Relaxed crystal structures

Ba2Ga2Ti4O13 (C2/m), relaxed in r2SCAN+U:
{"group": "C2/m", "cell": {"a": 15.113, "b": 3.878, "c": 9.153, "beta": 98.34}, "sites": [["Ba", "4i", 0.4491, 0, 0.2321], ["Ga", "4i", 0.2405, 0, 0.7631], ["Ti", "4i", 0.1231, 0, 0.0873], ["Ti", "4i", 0.1671, 0, 0.4359], ["O", "2a", 0, 0, 0], ["O", "4i", 0.0695, 0, 0.2999], ["O", "4i", 0.1299, 0, 0.6167], ["O", "4i", 0.1665, 0, 0.9142], ["O", "4i", 0.2372, 0, 0.2423], ["O", "4i", 0.2998, 0, 0.5723], ["O", "4i", 0.3647, 0, 0.8844]]}
